Relaxed structures from a DFT study of an N vacancy near the interface of Si4O5N2 on Si(001)

They can include metastable forms and reference structures, such as a clean host or a free molecule. Learned potentials proposed many of the starting structures, and made any amorphous part.

A periodic cell (H6N21O54Si154, net moment 1 μB), relaxed in r2SCAN:
235
Lattice="11.5491 0 0 0 11.5491 0 -0.5436 -0.5228 28.8671" pbc="T T T"
O 10.901 7.28 0.162
O 0.38 11.331 0.304
O 3.289 11.304 0.322
Si 10.286 11.392 0.516
Si 2.188 3.528 0.596
Si 9.287 3.826 0.55
O 5.122 6.013 0.574
Si 4.551 7.527 0.646
Si 4.934 11.243 0.616
Si 5.179 3.267 0.779
Si 9.457 7.43 1.004
Si 2.253 7.577 1.012
Si 1.832 11.334 1.121
Si 9.55 1.778 1.808
O 5.544 8.06 1.825
Si 5.447 5.215 2.013
Si 1.783 5.5 1.993
Si 9.541 9.558 1.971
Si 5.474 1.456 2.116
Si 1.828 1.822 2.211
Si 9.361 5.494 2.22
Si 5.525 9.651 2.277
Si 1.806 9.409 2.383
Si 7.57 1.715 3.257
Si 11.346 1.854 3.404
Si 11.394 5.542 3.412
Si 7.368 5.589 3.404
Si 7.602 9.639 3.393
Si 3.632 5.546 3.491
Si 11.329 9.443 3.521
Si 3.687 1.722 3.616
Si 3.682 9.556 3.736
Si 7.483 3.643 4.734
Si 7.483 7.594 4.703
Si 7.57 -0.072 4.816
Si 11.346 7.481 4.81
Si 11.354 11.444 4.781
Si 3.688 3.68 4.912
Si 11.369 3.696 4.858
Si 3.688 7.5 4.87
Si 3.633 11.445 5.042
Si 9.396 7.523 6.136
Si 9.466 -0.106 6.191
Si 1.736 3.681 6.239
Si 5.633 3.67 6.22
Si 9.404 3.699 6.164
Si 1.726 7.527 6.188
Si 5.629 7.548 6.189
Si 5.647 11.426 6.223
Si 1.661 11.434 6.251
Si 9.41 5.627 7.549
Si 1.7 9.474 7.535
Si 9.435 9.477 7.509
Si 1.716 1.78 7.616
Si 5.618 1.766 7.601
Si 9.445 1.792 7.575
Si 1.737 5.626 7.587
Si 5.642 5.623 7.565
Si 5.608 9.48 7.555
Si 3.671 1.756 8.929
Si 3.69 5.636 8.928
Si 11.346 5.635 8.939
Si 3.639 9.5 8.876
Si 7.532 9.493 8.917
Si 11.348 9.491 8.905
Si 7.53 1.763 8.955
Si 11.356 1.783 8.964
Si 7.529 5.633 8.967
Si -0.182 -0.156 10.32
Si 3.652 -0.163 10.294
Si 7.521 -0.155 10.335
Si -0.181 3.697 10.308
Si 3.678 3.68 10.273
Si 7.521 3.683 10.297
Si -0.181 7.599 10.282
Si 3.653 7.605 10.265
Si 7.53 7.592 10.298
Si 9.438 3.645 11.646
Si 5.59 3.693 11.644
Si 5.576 7.677 11.625
Si 1.755 -0.161 11.7
Si 5.558 -0.15 11.675
Si 9.455 -0.145 11.702
Si 1.765 3.665 11.652
Si 1.739 7.576 11.667
Si 9.464 7.625 11.654
Si 9.484 5.626 12.859
Si 5.527 5.709 12.857
Si 5.559 1.767 13.036
Si 1.743 5.601 12.97
Si 1.743 1.763 13.081
Si 9.449 1.76 13.096
Si 1.799 9.479 13.1
Si 5.611 9.542 13.135
Si 9.452 9.517 13.112
Si 7.512 5.795 14.043
Si -0.215 5.445 14.277
Si 3.678 5.699 14.315
Si 7.472 1.732 14.411
Si -0.143 9.441 14.443
Si -0.169 1.711 14.489
Si 3.67 1.823 14.46
Si 7.55 9.661 14.547
Si 3.706 9.488 14.555
Si 7.323 3.88 15.285
Si -0.125 7.372 15.556
Si 7.522 7.571 15.589
Si 3.588 3.832 15.747
Si -0.134 -0.228 15.886
Si 3.75 -0.077 15.864
Si -0.27 3.623 15.879
Si 3.719 7.498 15.888
Si 7.605 0.016 16.122
Si 9.042 3.869 16.771
Si 5.598 4.489 16.767
Si 9.47 7.096 16.779
Si 5.771 6.835 16.948
Si 1.681 6.897 16.968
Si 1.802 0.203 17.135
H 1.756 1.698 17.111
Si 1.708 4.381 17.112
Si 5.551 0.007 17.415
N 9.268 5.443 17.426
Si 9.696 0 17.508
O 8.249 2.771 17.79
O 5.987 4.008 18.318
O 1.38 7.88 18.262
O 5.283 10.18 18.333
N 9.746 7.659 18.417
N 5.592 1.376 18.531
O 6.277 7.004 18.508
O 9.46 10.279 18.497
O 10.286 1.161 18.553
Si 6.827 2.652 18.603
O 2.026 3.703 18.591
Si 9.685 6.03 18.957
Si 9.362 8.96 19.425
Si 1.895 -0.008 19.503
O 11.122 5.466 19.464
Si 1.788 8.405 19.73
O 3.395 8.7 19.653
Si 4.407 9.968 19.706
Si 7.121 7.09 19.893
N 3.584 -0.064 19.954
N 7.774 8.703 20.026
Si 4.628 1.326 20.095
Si 10.867 1.359 20.078
N 1.07 1.53 20.058
O 7.322 2.47 20.127
Si 1.97 3.069 20.088
N 8.469 5.95 20.132
N 1.171 10.021 20.095
N 3.572 2.625 20.689
O 1.328 7.129 20.709
O 7.421 -0.238 20.811
Si 0.425 5.725 20.829
O 10.346 9.033 20.764
O 10.582 0.012 20.915
O 10.062 2.497 20.913
H 6.127 6.854 20.94
O 5.401 9.675 20.942
O 1.337 4.335 20.988
Si 6.843 1.265 21.141
Si 7.012 9.77 21.114
Si -0.143 10.204 21.191
Si 8.99 5.653 21.738
N 10.726 5.87 22.032
O 8.573 4.175 22.24
Si 9.109 2.654 22.252
Si 4.002 3.078 22.349
H 5.4 3.591 22.327
O 7.779 1.707 22.414
O 8.093 6.716 22.566
O 7.377 9.304 22.636
O 0.461 10.359 22.689
Si 7.241 7.842 23.334
O 5.646 7.476 23.358
O 3.991 1.878 23.472
O 10.018 2.362 23.549
H 1.316 4.807 23.691
Si 10.945 6.164 23.719
O 10.779 7.749 24.072
O 2.489 -0.078 24.244
Si 0.97 10.894 24.153
H 7.081 4.38 24.32
N 0.847 5.467 24.3
O 3.215 8.095 24.323
O 9.639 5.532 24.465
O 0.033 0.57 24.634
Si 4.699 7.523 24.672
Si 3.587 0.998 24.789
Si 10.43 1.657 24.936
N 7.828 7.746 24.939
N 0.862 9.491 25.127
N 7.105 4.949 25.155
O 4.598 6.024 25.334
Si 8.376 6.082 25.321
Si 10.891 8.755 25.347
O 4.885 0.218 25.373
O 9.774 9.913 25.442
Si 2.182 8.505 25.531
O 9.186 0.911 25.653
N 5.36 8.61 25.826
O 10.944 2.816 25.931
O 3.043 1.962 25.987
Si 1.341 5.55 25.952
Si 7.04 8.82 26.05
N 7.252 10.538 26.024
Si 5.723 5.143 26.143
O 1.808 7.077 26.21
Si 8.876 10.997 26.265
O 2.468 4.462 26.361
Si 5.898 -0.095 26.621
O 2.942 9.388 26.639
O 10.871 7.91 26.722
N 5.088 3.665 26.751
Si 3.394 3.257 26.939
N 8.857 6.147 26.948
N -0.004 5.255 26.995
Si 4.429 9.099 27.169
O 6.454 1.292 27.25
Si -0.416 3.614 27.317
O 6.277 6.024 27.403
Si 10.449 6.506 27.424
O 7.43 8.369 27.568
Si 6.069 2.745 27.889
N 5.076 10.538 27.869
O 9.192 10.971 27.858
Si 7.608 6.781 27.95
O 0.71 2.806 28.142
O 4.344 7.885 28.214
O 9.893 3.596 28.323
O 7.431 3.42 28.441
H 1.194 7.312 28.525
N 3.179 2.939 28.66

A periodic cell (H6N21O54Si154, charge +1), relaxed in r2SCAN:
235
Lattice="11.5491 0 0 0 11.5491 0 -0.5436 -0.5228 28.8671" pbc="T T T"
O 10.92 7.288 0.177
O 0.398 11.33 0.294
O 3.307 11.3 0.315
Si 10.305 11.405 0.502
Si 2.216 3.516 0.595
Si 9.3 3.831 0.564
O 5.128 6.006 0.566
Si 4.565 7.523 0.642
Si 4.95 11.241 0.618
Si 5.197 3.256 0.775
Si 9.473 7.435 1.017
Si 2.268 7.572 1.009
Si 1.849 11.328 1.115
Si 9.565 1.778 1.809
O 5.563 8.053 1.817
Si 5.455 5.208 2.006
Si 1.801 5.492 1.987
Si 9.552 9.569 1.965
Si 5.49 1.451 2.118
Si 1.846 1.813 2.21
Si 9.37 5.497 2.229
Si 5.54 9.643 2.274
Si 1.817 9.404 2.377
Si 7.584 1.708 3.257
Si 11.363 1.849 3.402
Si 11.409 5.535 3.409
Si 7.373 5.585 3.404
Si 7.614 9.636 3.39
Si 3.645 5.539 3.489
Si 11.339 9.441 3.515
Si 3.701 1.713 3.616
Si 3.693 9.548 3.73
Si 7.492 3.636 4.731
Si 7.491 7.59 4.7
Si 7.579 -0.078 4.816
Si 11.357 7.477 4.803
Si 11.366 11.438 4.779
Si 3.698 3.672 4.909
Si 11.381 3.69 4.855
Si 3.697 7.493 4.865
Si 3.644 11.434 5.04
Si 9.405 7.514 6.13
Si 1.747 3.672 6.235
Si 5.641 3.66 6.216
Si 9.413 3.69 6.159
Si 1.735 7.519 6.183
Si 5.636 7.541 6.185
Si 1.671 11.425 6.25
Si 5.655 11.416 6.222
Si 9.476 11.434 6.189
Si 9.417 5.617 7.543
Si 1.708 9.463 7.533
Si 9.442 9.466 7.504
Si 1.724 1.771 7.612
Si 5.623 1.757 7.597
Si 9.451 1.784 7.571
Si 1.744 5.617 7.58
Si 5.648 5.614 7.558
Si 5.614 9.47 7.553
Si 3.677 1.747 8.926
Si 7.534 1.752 8.948
Si 3.696 5.625 8.922
Si 11.353 5.622 8.931
Si 3.646 9.488 8.876
Si 7.538 9.481 8.912
Si 11.354 9.478 8.902
Si 11.363 1.773 8.959
Si 7.534 5.62 8.958
Si -0.178 -0.167 10.314
Si 3.655 -0.173 10.29
Si 7.524 -0.167 10.326
Si -0.177 3.686 10.303
Si 3.681 3.67 10.27
Si 7.521 3.672 10.289
Si -0.177 7.583 10.275
Si 3.659 7.589 10.263
Si 7.534 7.577 10.29
Si 9.438 3.635 11.635
Si 1.768 3.655 11.649
Si 5.593 3.683 11.641
Si 9.465 7.602 11.644
Si 5.584 7.657 11.621
Si 1.757 -0.173 11.694
Si 5.562 -0.163 11.67
Si 9.457 -0.158 11.693
Si 1.742 7.558 11.661
Si 9.479 5.606 12.858
Si 5.532 5.693 12.864
Si 5.559 1.755 13.03
Si 1.74 5.588 12.972
Si 1.74 1.75 13.075
Si 9.447 1.751 13.082
Si 1.8 9.462 13.088
Si 5.614 9.526 13.123
Si 9.456 9.496 13.091
Si 7.514 5.77 14.059
Si -0.221 5.428 14.276
Si 3.677 5.689 14.315
Si 7.474 1.73 14.402
Si -0.145 9.415 14.423
Si -0.178 1.707 14.478
Si 3.669 1.812 14.453
Si 3.708 9.457 14.54
Si 7.559 9.629 14.525
Si 7.327 3.86 15.319
Si -0.138 7.357 15.549
Si 7.518 7.554 15.597
Si 3.583 3.818 15.743
Si 3.746 -0.105 15.842
Si -0.153 -0.246 15.851
Si -0.275 3.608 15.884
Si 3.715 7.481 15.898
Si 7.643 -0.008 16.081
Si 9.05 3.87 16.804
Si 5.584 4.475 16.776
Si 9.466 7.1 16.791
Si 5.77 6.823 16.963
Si 1.665 6.882 16.958
Si 1.778 0.174 17.092
H 1.758 1.672 17.129
Si 1.703 4.371 17.103
Si 5.597 -0.084 17.329
N 9.276 5.448 17.449
Si 9.707 -0.011 17.501
O 8.264 2.792 17.876
O 5.936 3.967 18.342
O 1.316 7.848 18.257
O 5.337 10.122 18.295
N 9.731 7.675 18.434
O 10.304 1.159 18.54
N 5.622 1.325 18.486
O 6.28 7.003 18.525
O 9.443 10.301 18.524
Si 6.833 2.662 18.636
O 2.034 3.688 18.591
Si 9.694 6.043 18.974
Si 1.82 -0.064 19.445
Si 9.341 8.975 19.443
O 11.128 5.463 19.485
O 3.365 8.663 19.565
Si 4.406 9.894 19.621
Si 4.421 1.31 19.705
Si 1.759 8.372 19.71
N 3.552 -0.127 19.799
Si 7.122 7.109 19.91
N 7.745 8.746 20.045
Si 10.875 1.357 20.065
N 1.083 1.508 20.051
Si 1.957 3.062 20.081
N 1.149 9.989 20.101
O 7.223 2.468 20.191
N 8.477 5.976 20.15
N 3.617 2.549 20.572
O 1.345 7.108 20.714
Si 0.439 5.712 20.847
O 10.32 9.039 20.79
O 7.196 -0.18 20.904
O 10.575 0.017 20.908
O 10.101 2.523 20.892
O 5.328 9.619 20.912
O 1.361 4.312 21.005
H 6.131 6.864 20.958
Si 6.931 9.771 21.141
Si -0.159 10.201 21.209
Si 6.87 1.352 21.323
Si 9.011 5.683 21.753
Si 4.633 2.408 22.027
N 10.748 5.871 22.048
O 8.609 4.19 22.239
Si 9.23 2.706 22.278
H 5.262 3.716 22.3
O 7.933 1.72 22.482
O 8.115 6.75 22.566
O 7.318 9.32 22.653
O 0.457 10.38 22.693
O 4.032 1.814 23.395
O 5.658 7.448 23.369
Si 7.242 7.847 23.353
O 10.168 2.422 23.545
Si 10.965 6.167 23.739
H 1.131 4.613 23.804
O 10.82 7.749 24.087
O 2.52 -0.088 24.213
Si 0.992 10.896 24.16
H 7.108 4.386 24.337
N 0.866 5.452 24.304
O 3.238 8.1 24.321
O 9.643 5.54 24.458
O 0.086 0.585 24.66
Si 4.714 7.519 24.687
Si 3.625 0.972 24.766
Si 10.485 1.675 24.949
N 7.851 7.759 24.945
N 0.886 9.497 25.127
N 7.12 4.967 25.163
Si 8.394 6.094 25.335
O 4.924 0.21 25.353
O 4.608 6.027 25.355
Si 10.917 8.763 25.361
O 9.802 9.925 25.432
Si 2.205 8.507 25.529
O 9.207 0.92 25.591
N 5.383 8.615 25.827
O 3.087 1.986 25.914
O 10.961 2.829 25.958
Si 1.356 5.547 25.962
N 7.279 10.545 26.019
Si 7.062 8.828 26.06
Si 5.74 5.15 26.158
O 1.814 7.078 26.189
Si 8.903 11.016 26.246
O 2.481 4.454 26.362
Si 5.925 -0.097 26.624
O 2.963 9.389 26.637
O 10.892 7.923 26.736
N 5.113 3.666 26.751
Si 3.421 3.254 26.926
N 0.02 5.263 27.017
N 8.882 6.16 26.956
O 6.474 1.298 27.236
Si 4.45 9.099 27.172
Si -0.396 3.625 27.347
O 6.3 6.032 27.412
Si 10.472 6.516 27.442
O 7.451 8.378 27.576
O 9.227 11.016 27.835
Si 6.092 2.746 27.892
N 5.095 10.542 27.865
Si 7.631 6.789 27.964
O 0.727 2.797 28.148
O 4.36 7.881 28.209
O 7.457 3.42 28.434
O 9.915 3.615 28.35
H 1.214 7.307 28.519
N 3.201 2.913 28.64

A periodic cell (H6N21O54Si154, charge -1), relaxed in r2SCAN:
235
Lattice="11.5491 0 0 0 11.5491 0 -0.5436 -0.5228 28.8671" pbc="T T T"
O 10.959 7.275 0.166
O 0.43 11.322 0.282
O 3.338 11.283 0.315
Si 10.334 11.418 0.454
Si 2.27 3.494 0.584
Si 9.333 3.826 0.572
O 5.139 5.98 0.572
Si 4.585 7.499 0.645
Si 4.981 11.204 0.625
Si 5.233 3.229 0.76
Si 9.51 7.421 1.001
Si 2.287 7.558 1.001
Si 1.877 11.316 1.106
Si 9.59 1.769 1.8
O 5.567 8.023 1.838
Si 9.568 9.568 1.928
Si 5.47 5.18 2.007
Si 1.825 5.475 1.976
Si 5.512 1.429 2.115
Si 1.873 1.8 2.204
Si 9.382 5.494 2.231
Si 5.547 9.616 2.287
Si 1.83 9.391 2.367
Si 7.604 1.698 3.251
Si 11.384 1.839 3.394
Si 11.426 5.523 3.401
Si 7.385 5.578 3.403
Si 7.633 9.625 3.376
Si 3.655 5.524 3.488
Si 11.345 9.439 3.495
Si 3.72 1.699 3.613
Si 3.696 9.534 3.734
Si 7.501 3.628 4.728
Si 7.498 7.584 4.697
Si 11.388 3.681 4.85
Si 11.36 7.473 4.79
Si 11.372 11.429 4.773
Si 7.588 11.459 4.807
Si 3.7 3.659 4.906
Si 3.697 7.479 4.864
Si 3.644 11.424 5.037
Si 9.41 7.509 6.126
Si 1.747 3.664 6.236
Si 5.643 3.656 6.209
Si 9.419 3.684 6.157
Si 1.731 7.515 6.179
Si 5.636 7.538 6.177
Si 1.671 11.418 6.25
Si 5.656 11.412 6.21
Si 9.48 11.427 6.186
Si 9.414 5.614 7.542
Si 1.7 9.458 7.535
Si 5.6 9.469 7.539
Si 9.437 9.46 7.507
Si 1.714 1.764 7.614
Si 5.613 1.752 7.587
Si 9.447 1.778 7.57
Si 1.736 5.613 7.579
Si 5.64 5.611 7.55
Si 3.668 1.744 8.925
Si 7.52 1.752 8.94
Si 3.688 5.624 8.92
Si 11.346 5.621 8.935
Si 3.639 9.487 8.875
Si 7.513 9.483 8.899
Si 11.347 9.474 8.91
Si 11.353 1.769 8.966
Si 7.522 5.622 8.95
Si -0.193 -0.169 10.325
Si 3.642 -0.174 10.291
Si 7.492 -0.167 10.315
Si -0.192 3.687 10.307
Si 3.665 3.67 10.268
Si 7.498 3.673 10.279
Si -0.19 7.579 10.289
Si 3.646 7.59 10.263
Si 7.494 7.584 10.275
Si 9.41 3.642 11.624
Si 5.573 3.679 11.642
Si 5.558 7.648 11.636
Si 9.419 7.627 11.618
Si 1.75 -0.17 11.703
Si 5.541 -0.155 11.68
Si 9.417 -0.156 11.679
Si 1.753 3.656 11.655
Si 1.738 7.562 11.673
Si 9.4 5.638 12.816
Si 5.484 5.677 12.882
Si 5.529 1.766 13.047
Si 1.729 5.589 12.983
Si 1.738 1.755 13.087
Si 9.4 1.752 13.06
Si 1.792 9.469 13.105
Si 5.589 9.526 13.129
Si 9.413 9.505 13.084
Si 7.462 5.746 14.077
Si 11.254 5.499 14.191
Si -0.22 1.698 14.426
Si 7.446 1.732 14.415
Si 3.649 5.635 14.373
Si -0.182 9.452 14.403
Si 3.654 1.823 14.501
Si 7.524 9.633 14.539
Si 3.702 9.476 14.57
Si 7.253 3.85 15.363
Si -0.187 7.4 15.524
Si 7.454 7.54 15.595
Si 11.152 3.661 15.699
Si -0.163 -0.224 15.842
Si 3.769 -0.087 15.885
Si 3.537 3.794 15.878
Si 3.694 7.473 15.896
Si 7.598 -0.002 16.092
Si 9.007 3.868 16.813
Si 9.415 7.106 16.765
Si 5.568 4.417 16.921
Si 1.621 6.921 16.93
H 1.726 1.699 17.01
Si 1.472 4.413 16.964
Si 5.731 6.782 16.998
Si 1.777 0.205 17.071
Si 5.602 -0.003 17.443
N 9.258 5.456 17.427
Si 9.675 -0.001 17.476
O 8.316 2.781 17.904
O 1.366 7.897 18.238
O 5.328 10.158 18.334
O 1.124 3.729 18.392
O 6.093 3.969 18.434
N 9.657 7.7 18.391
O 10.277 1.15 18.508
O 6.265 7.002 18.54
O 9.381 10.306 18.485
N 5.712 1.325 18.562
Si 6.908 2.589 18.75
Si 9.658 6.078 18.951
Si 1.869 0.016 19.425
Si 9.308 8.994 19.423
N 3.417 2.858 19.477
O 11.109 5.625 19.455
O 3.395 8.75 19.628
Si 1.835 3.13 19.742
Si 1.79 8.444 19.702
Si 4.399 10.035 19.688
N 3.547 -0.024 19.819
Si 4.358 1.561 19.809
Si 7.107 7.09 19.926
Si 10.912 1.367 20.008
N 1.065 1.504 19.985
N 7.738 8.709 20.062
N 1.145 10.049 20.055
N 8.469 5.96 20.151
O 7.387 2.36 20.286
O 1.354 7.185 20.702
O 10.316 9.077 20.745
O 10.289 2.63 20.824
O 1.378 4.381 20.834
Si 0.478 5.758 20.782
O 7.475 -0.263 20.945
O 10.564 0.059 20.898
H 6.125 6.848 20.983
O 5.369 9.751 20.961
Si 6.979 9.768 21.16
Si -0.156 10.246 21.159
Si 7.218 1.248 21.508
Si 9.057 5.644 21.73
Si 5.129 1.975 22.034
N 10.79 5.872 22.025
H 5.357 3.442 22.12
Si 9.523 2.731 22.26
O 8.731 4.142 22.251
O 8.466 1.543 22.492
O 8.146 6.667 22.597
O 7.346 9.26 22.672
O 0.448 10.382 22.674
Si 7.281 7.791 23.346
O 4.244 1.609 23.383
O 5.7 7.382 23.388
O 10.493 2.546 23.543
H 1.304 4.71 23.711
Si 11.011 6.141 23.706
O 10.841 7.722 24.071
Si 1.039 10.862 24.126
O 2.573 -0.157 24.208
H 7.125 4.389 24.31
N 0.912 5.439 24.294
O 3.29 8.062 24.334
O 9.717 5.509 24.48
O 0.166 0.548 24.7
Si 3.716 0.887 24.724
Si 4.762 7.479 24.697
Si 10.588 1.678 24.909
N 7.899 7.722 24.944
N 0.935 9.454 25.102
N 7.17 4.933 25.161
Si 8.45 6.06 25.321
Si 10.962 8.733 25.334
O 4.943 0.091 25.422
O 4.649 5.996 25.385
O 9.854 9.902 25.418
O 9.258 0.908 25.463
Si 2.249 8.474 25.529
N 5.439 8.578 25.837
O 3.172 1.942 25.861
Si 1.403 5.514 25.943
O 10.964 2.771 26.026
Si 7.122 8.8 26.05
N 7.34 10.518 26.027
Si 5.794 5.116 26.157
O 1.869 7.043 26.205
Si 8.963 11.03 26.181
O 2.519 4.407 26.348
Si 5.978 -0.15 26.65
O 3.009 9.35 26.647
N 5.165 3.63 26.748
O 10.932 7.9 26.72
Si 3.471 3.201 26.88
N 0.07 5.24 27.013
N 8.927 6.124 26.951
Si 4.499 9.062 27.174
O 6.516 1.254 27.256
Si -0.358 3.611 27.367
O 6.348 5.986 27.427
Si 10.516 6.494 27.426
O 7.504 8.348 27.571
O 9.3 -0.462 27.78
Si 6.14 2.714 27.883
Si 7.678 6.758 27.95
N 5.156 10.486 27.899
O 0.762 2.771 28.162
O 4.405 7.845 28.216
O 7.514 3.385 28.411
O 9.982 3.648 28.412
H 1.242 7.296 28.509
N 3.245 2.873 28.613

A periodic cell (H6N21O54Si154, charge -1), relaxed in r2SCAN:
235
Lattice="11.5491 0 0 0 11.5491 0 -0.5436 -0.5228 28.8671" pbc="T T T"
O 10.917 7.258 0.147
O 0.397 11.319 0.303
O 3.307 11.293 0.326
Si 9.304 3.814 0.542
Si 10.301 11.383 0.5
Si 2.21 3.513 0.578
O 5.132 6 0.573
Si 4.567 7.515 0.64
Si 4.953 11.227 0.609
Si 5.193 3.25 0.763
Si 9.473 7.413 0.985
Si 2.268 7.567 1.002
Si 1.849 11.323 1.118
Si 9.567 1.766 1.8
O 5.548 8.042 1.834
Si 5.459 5.196 2.005
Si 1.8 5.487 1.981
Si 9.556 9.544 1.955
Si 5.49 1.444 2.108
Si 1.845 1.813 2.203
Si 9.375 5.484 2.212
Si 5.537 9.637 2.273
Si 1.822 9.396 2.377
Si 7.585 1.704 3.248
Si 11.363 1.845 3.395
Si 11.41 5.532 3.402
Si 7.382 5.578 3.395
Si 7.618 9.627 3.382
Si 3.646 5.535 3.485
Si 11.341 9.433 3.51
Si 3.704 1.711 3.608
Si 3.696 9.546 3.733
Si 7.498 3.633 4.726
Si 7.497 7.583 4.695
Si 7.585 -0.083 4.806
Si 11.384 3.687 4.849
Si 11.36 7.472 4.8
Si 11.368 11.434 4.773
Si 3.702 3.669 4.905
Si 3.701 7.49 4.864
Si 3.647 11.437 5.037
Si 9.41 7.515 6.128
Si 1.75 3.672 6.232
Si 5.647 3.662 6.212
Si 9.418 3.69 6.156
Si 1.739 7.519 6.181
Si 5.643 7.54 6.182
Si 1.673 11.427 6.245
Si 5.661 11.417 6.216
Si 9.48 11.434 6.184
Si 9.424 5.619 7.542
Si 1.714 9.466 7.529
Si 5.622 9.472 7.549
Si 9.448 9.469 7.502
Si 1.728 1.772 7.61
Si 5.631 1.758 7.594
Si 9.458 1.784 7.568
Si 1.75 5.618 7.579
Si 5.655 5.616 7.558
Si 3.683 1.75 8.923
Si 7.543 1.757 8.949
Si 3.703 5.63 8.922
Si 11.359 5.628 8.932
Si 3.652 9.494 8.871
Si 7.545 9.487 8.911
Si 11.362 9.485 8.9
Si 11.369 1.777 8.959
Si 7.542 5.626 8.96
Si -0.169 -0.161 10.316
Si 3.664 -0.168 10.29
Si 7.533 -0.161 10.329
Si -0.169 3.692 10.304
Si 3.689 3.675 10.268
Si 7.533 3.678 10.291
Si -0.168 7.592 10.276
Si 3.666 7.599 10.26
Si 7.542 7.586 10.292
Si 9.449 3.641 11.64
Si 1.777 3.661 11.649
Si 5.602 3.688 11.639
Si 9.477 7.62 11.646
Si 5.589 7.673 11.62
Si 1.767 -0.163 11.698
Si 5.57 -0.152 11.672
Si 9.467 -0.148 11.698
Si 1.751 7.571 11.663
Si 9.495 5.622 12.853
Si 5.537 5.705 12.853
Si 5.571 1.766 13.034
Si 1.754 5.598 12.969
Si 1.756 1.761 13.082
Si 9.46 1.758 13.092
Si 1.811 9.474 13.097
Si 5.622 9.539 13.13
Si 9.464 9.511 13.105
Si 7.522 5.791 14.038
Si -0.206 5.443 14.275
Si 3.689 5.694 14.315
Si 7.484 1.731 14.408
Si -0.132 9.44 14.438
Si -0.16 1.712 14.489
Si 3.684 1.819 14.462
Si 7.564 9.664 14.539
Si 3.717 9.487 14.551
Si 7.334 3.879 15.284
Si -0.119 7.371 15.551
Si 7.526 7.571 15.578
Si 3.602 3.83 15.749
Si -0.119 -0.228 15.881
Si 3.766 -0.082 15.864
Si -0.262 3.625 15.881
Si 3.728 7.495 15.885
Si 7.617 0.016 16.117
Si 9.048 3.873 16.779
Si 5.614 4.488 16.772
Si 9.471 7.104 16.774
Si 5.783 6.837 16.95
Si 1.687 6.895 16.966
Si 1.816 0.198 17.133
H 1.768 1.693 17.084
Si 1.72 4.375 17.12
Si 5.569 0.014 17.419
N 9.271 5.454 17.42
Si 9.713 0.012 17.506
O 8.262 2.773 17.786
O 1.377 7.887 18.246
O 6.017 4.015 18.311
O 5.303 10.177 18.322
N 9.734 7.678 18.405
O 10.314 1.169 18.54
N 5.606 1.383 18.497
O 6.298 7.025 18.501
O 9.463 10.294 18.49
Si 6.835 2.641 18.61
O 2.03 3.697 18.583
Si 9.686 6.049 18.952
O 11.127 5.491 19.444
Si 9.36 8.979 19.425
Si 1.912 -0.001 19.507
O 3.404 8.698 19.615
Si 1.798 8.409 19.717
Si 4.417 9.969 19.693
N 3.594 -0.072 19.931
Si 7.129 7.119 19.899
N 1.096 1.529 20.048
N 7.776 8.735 20.034
Si 4.62 1.345 20.117
Si 10.899 1.367 20.071
O 7.334 2.47 20.126
Si 2.034 3.071 20.103
N 8.476 5.975 20.13
N 1.182 10.021 20.087
N 3.607 2.639 20.675
O 1.338 7.133 20.691
Si 0.443 5.72 20.81
O 10.356 9.039 20.753
O 7.367 -0.198 20.866
O 10.601 0.017 20.903
O 10.09 2.506 20.898
H 6.132 6.873 20.94
O 5.395 9.646 20.934
O 1.335 4.338 20.957
Si 7.001 9.804 21.127
Si 6.773 1.337 21.198
Si -0.129 10.207 21.183
Si 9.008 5.655 21.73
N 10.744 5.875 22.018
H 5.618 3.01 22.113
Si 9.134 2.649 22.238
O 8.606 4.176 22.227
O 7.824 1.702 22.422
Si 4.103 3.217 22.436
O 8.111 6.71 22.57
O 7.373 9.301 22.641
O 0.466 10.344 22.686
Si 7.249 7.837 23.328
O 4.019 1.792 23.42
O 5.658 7.46 23.362
O 10.059 2.362 23.532
H 1.496 4.981 23.643
Si 10.97 6.145 23.706
O 10.782 7.734 24.058
Si 0.99 10.875 24.151
O 2.505 -0.125 24.268
H 7.054 4.406 24.279
N 0.866 5.445 24.294
O 3.225 8.081 24.328
O 9.668 5.516 24.465
O 0.044 0.544 24.636
Si 3.619 0.986 24.737
Si 4.708 7.506 24.67
Si 10.448 1.642 24.914
N 7.842 7.735 24.934
N 7.116 4.939 25.137
N 0.871 9.466 25.125
Si 8.391 6.067 25.301
Si 10.901 8.735 25.331
O 4.893 0.186 25.384
O 4.608 6.024 25.36
O 9.785 9.895 25.437
Si 2.193 8.487 25.536
O 9.194 0.897 25.625
N 5.375 8.598 25.823
O 10.947 2.788 25.934
Si 1.362 5.531 25.939
O 3.072 1.939 25.967
Si 7.054 8.806 26.044
N 7.268 10.522 26.027
Si 5.737 5.128 26.131
O 1.831 7.057 26.222
Si 8.891 10.988 26.246
O 2.484 4.45 26.378
Si 5.909 -0.11 26.612
N 5.11 3.648 26.747
O 10.88 7.891 26.71
O 2.951 9.364 26.653
Si 3.415 3.23 26.907
N 8.869 6.125 26.934
N 0.009 5.236 26.978
Si 4.446 9.085 27.163
O 6.474 1.271 27.256
Si -0.402 3.597 27.305
O 6.294 5.994 27.406
Si 10.46 6.484 27.405
O 7.444 8.35 27.563
O 9.217 10.973 27.843
Si 6.086 2.729 27.875
Si 7.623 6.76 27.934
N 5.096 10.52 27.872
O 0.718 2.789 28.14
O 4.374 7.876 28.22
O 9.913 3.592 28.325
O 7.448 3.402 28.438
H 1.203 7.306 28.518
N 3.197 2.915 28.644
